Relaxed structures: Pnma SnS(100) on Fd-3m C(111)

2 cells of SnS(100) on 6 of C(111), with [001] along [1-21]; the film is strained by −1.5% and −4.7% in the plane and +2.4% along its normal. The learned potential PET-MAD placed the film on the substrate, for up to three pairs of terminations. DFT then relaxed up to 6 Å on each side of the interface, with the rest of the substrate held and the rest of the film rigid, and the same atoms of each slab alone.

The interface (84 C, 6 H, 16 S and 16 Sn atoms), relaxed in r2SCAN+rVV10:
122
Lattice="0 4.3586 0 -7.5494 0 0 0 0 50.4" pbc="T T F"
H -6.289 0.726 7.194
H -3.773 0.726 7.194
H -1.257 0.726 7.194
H -7.548 2.905 7.194
H -5.031 2.905 7.194
H -2.515 2.905 7.194
C -6.291 0.726 8.295
C -3.774 0.726 8.295
C -1.258 0.726 8.295
C -5.032 2.905 8.295
C -2.516 2.905 8.295
C 0 2.905 8.295
C -5.032 1.452 8.779
C -2.516 1.452 8.779
C 0.001 1.452 8.779
C -6.29 3.631 8.779
C -3.774 3.631 8.779
C -1.258 3.631 8.779
C -5.033 1.452 10.321
C -2.516 1.452 10.321
C 0 1.452 10.321
C -6.291 3.632 10.321
C -3.775 3.632 10.321
C -1.258 3.632 10.321
C -5.033 0 10.833
C -2.516 0 10.833
C 0 0 10.833
C -6.291 2.179 10.833
C -3.774 2.179 10.833
C -1.258 2.179 10.833
C -5.033 0 12.371
C -2.517 0 12.371
C 0 0 12.371
C -6.291 2.179 12.371
C -3.775 2.179 12.371
C -1.258 2.179 12.371
C -6.291 0.726 12.884
C -3.775 0.726 12.884
C -1.258 0.726 12.884
C -5.033 2.906 12.884
C -2.517 2.906 12.884
C 0 2.906 12.884
C -6.291 0.726 14.425
C -3.775 0.726 14.425
C -1.258 0.726 14.425
C -5.033 2.906 14.425
C -2.517 2.906 14.425
C 0 2.906 14.425
C -5.033 1.453 14.939
C -2.517 1.453 14.939
C 0 1.453 14.939
C -6.291 3.632 14.939
C -3.775 3.632 14.939
C -1.258 3.632 14.939
C -5.033 1.453 16.48
C -2.517 1.453 16.48
C 0 1.453 16.48
C -6.291 3.632 16.48
C -3.775 3.632 16.48
C -1.258 3.632 16.48
C -5.033 0 16.994
C -2.517 0 16.994
C 0 0 16.994
C -6.291 2.179 16.994
C -3.775 2.179 16.994
C -1.258 2.179 16.994
C 0 0.007 18.525
C -6.285 2.179 18.525
C -1.264 2.176 18.525
C -5.032 0.001 18.553
C -3.776 2.176 18.55
C -2.517 4.355 18.553
C -6.289 0.731 19.048
C -1.262 0.728 19.048
C 0 2.911 18.989
C -3.773 0.729 19.074
C -5.033 2.9 19.057
C -2.517 2.895 19.057
C 0 2.91 20.483
C -6.312 0.728 20.628
C -1.237 0.728 20.628
C -5.049 2.907 20.641
C -2.5 2.904 20.641
C -3.776 0.718 20.68
C 0 1.491 21.037
C -5.061 1.445 21.136
C -2.489 1.442 21.135
C -6.327 3.628 21.053
C -3.774 3.617 21.106
C -1.224 3.628 21.053
Sn 0 2.874 22.847
S -5.29 1.39 23.098
S -2.259 1.39 23.098
Sn -3.775 3.541 23.312
S 0 3.403 25.298
S -3.775 3.536 25.802
Sn -5.664 1.625 26.187
Sn -1.886 1.624 26.186
Sn -3.775 1.207 28.851
Sn 0 1.207 28.851
S -5.663 3.793 29.22
S -1.888 3.793 29.22
S -3.774 1.615 31.467
S 0.001 1.615 31.467
Sn -5.661 3.388 31.836
Sn -1.886 3.388 31.836
Sn -3.776 0.036 34.566
Sn -0.001 0.036 34.566
S -5.663 1.808 34.936
S -1.889 1.808 34.936
S -3.778 3.987 37.183
S -0.004 3.987 37.183
Sn -5.665 2.214 37.552
Sn -1.891 2.214 37.552
Sn -3.785 1.321 40.317
Sn -0.01 1.321 40.317
S -5.669 3.9 40.696
S -1.895 3.9 40.696
S -3.788 1.734 42.882
S -0.013 1.734 42.882
Sn -5.674 3.517 43.284
Sn -1.899 3.517 43.284

The slab of Fd-3m C(111) alone (84 C and 6 H atoms), relaxed in r2SCAN+rVV10:
90
Lattice="0 4.3586 0 -7.5494 0 0 0 0 28" pbc="T T F"
H -6.289 0.726 7.023
H -3.773 0.726 7.023
H -1.257 0.726 7.023
H -7.548 2.905 7.023
H -5.031 2.905 7.023
H -2.515 2.905 7.023
C -6.291 0.726 8.123
C -3.774 0.726 8.123
C -1.258 0.726 8.123
C -5.032 2.905 8.123
C -2.516 2.905 8.123
C 0 2.905 8.123
C -5.032 1.452 8.607
C -2.516 1.452 8.607
C 0.001 1.452 8.607
C -6.29 3.631 8.607
C -3.774 3.631 8.607
C -1.258 3.631 8.607
C -5.033 1.452 10.149
C -2.516 1.452 10.149
C 0 1.452 10.149
C -6.291 3.632 10.149
C -3.775 3.632 10.149
C -1.258 3.632 10.149
C -5.033 0 10.662
C -2.516 0 10.662
C 0 0 10.662
C -6.291 2.179 10.662
C -3.774 2.179 10.662
C -1.258 2.179 10.662
C -5.033 0 12.199
C -2.517 0 12.199
C 0 0 12.199
C -6.291 2.179 12.199
C -3.775 2.179 12.199
C -1.258 2.179 12.199
C -6.291 0.726 12.713
C -3.775 0.726 12.713
C -1.258 0.726 12.713
C -5.033 2.906 12.713
C -2.517 2.906 12.713
C 0 2.906 12.713
C -6.291 0.726 14.254
C -3.775 0.726 14.254
C -1.258 0.726 14.254
C -5.033 2.906 14.254
C -2.517 2.906 14.254
C 0 2.906 14.254
C -5.033 1.453 14.768
C -2.517 1.453 14.768
C 0 1.453 14.768
C -6.291 3.632 14.768
C -3.775 3.632 14.768
C -1.258 3.632 14.768
C -5.033 1.453 16.309
C -2.517 1.453 16.309
C 0 1.453 16.309
C -6.291 3.632 16.309
C -3.775 3.632 16.309
C -1.258 3.632 16.309
C -5.033 0 16.823
C -2.517 0 16.823
C 0 0 16.823
C -6.291 2.179 16.823
C -3.775 2.179 16.823
C -1.258 2.179 16.823
C -6.296 2.176 18.38
C -3.773 2.173 18.38
C -1.259 2.171 18.379
C -7.546 4.351 18.38
C -5.032 4.356 18.38
C -2.519 4.352 18.38
C -6.29 0.723 18.862
C -3.774 0.722 18.866
C -1.258 0.717 18.86
C -5.034 2.9 18.858
C -2.515 2.899 18.864
C -0.004 2.9 18.866
C -6.289 0.719 20.55
C -1.257 0.713 20.549
C -5.034 2.899 20.547
C -3.773 0.719 20.553
C -7.548 2.895 20.552
C -2.518 2.895 20.551
C -5.031 1.446 20.816
C -2.513 1.442 20.816
C 0 1.442 20.816
C -6.292 3.625 20.816
C -3.775 3.624 20.816
C -1.258 3.619 20.817

The strained slab of Pnma SnS(100) alone (16 S and 16 Sn atoms), relaxed in r2SCAN+rVV10:
32
Lattice="0 4.3586 0 -7.5494 0 0 0 0 33.6" pbc="T T F"
Sn -7.547 3.914 6.713
Sn -3.772 3.914 6.713
S -5.66 1.331 7.131
S -1.885 1.331 7.131
S -7.546 3.522 9.29
S -3.772 3.522 9.29
Sn -5.659 1.742 9.705
Sn -1.884 1.742 9.705
Sn -7.545 0.827 12.449
Sn -3.77 0.827 12.449
S -5.658 3.413 12.818
S -1.883 3.413 12.818
S -7.544 1.235 15.065
S -3.769 1.235 15.065
Sn -5.656 3.008 15.434
Sn -1.882 3.008 15.434
Sn -7.546 4.014 18.165
Sn -3.771 4.014 18.165
S -5.658 1.428 18.534
S -1.884 1.428 18.534
S -7.548 3.606 20.781
S -3.773 3.606 20.781
Sn -5.66 1.834 21.15
Sn -1.886 1.834 21.15
Sn -3.78 0.941 23.916
Sn -0.005 0.941 23.916
S -5.665 3.52 24.295
S -1.89 3.52 24.295
S -3.783 1.354 26.48
S -0.008 1.354 26.48
Sn -5.669 3.137 26.882
Sn -1.895 3.137 26.882
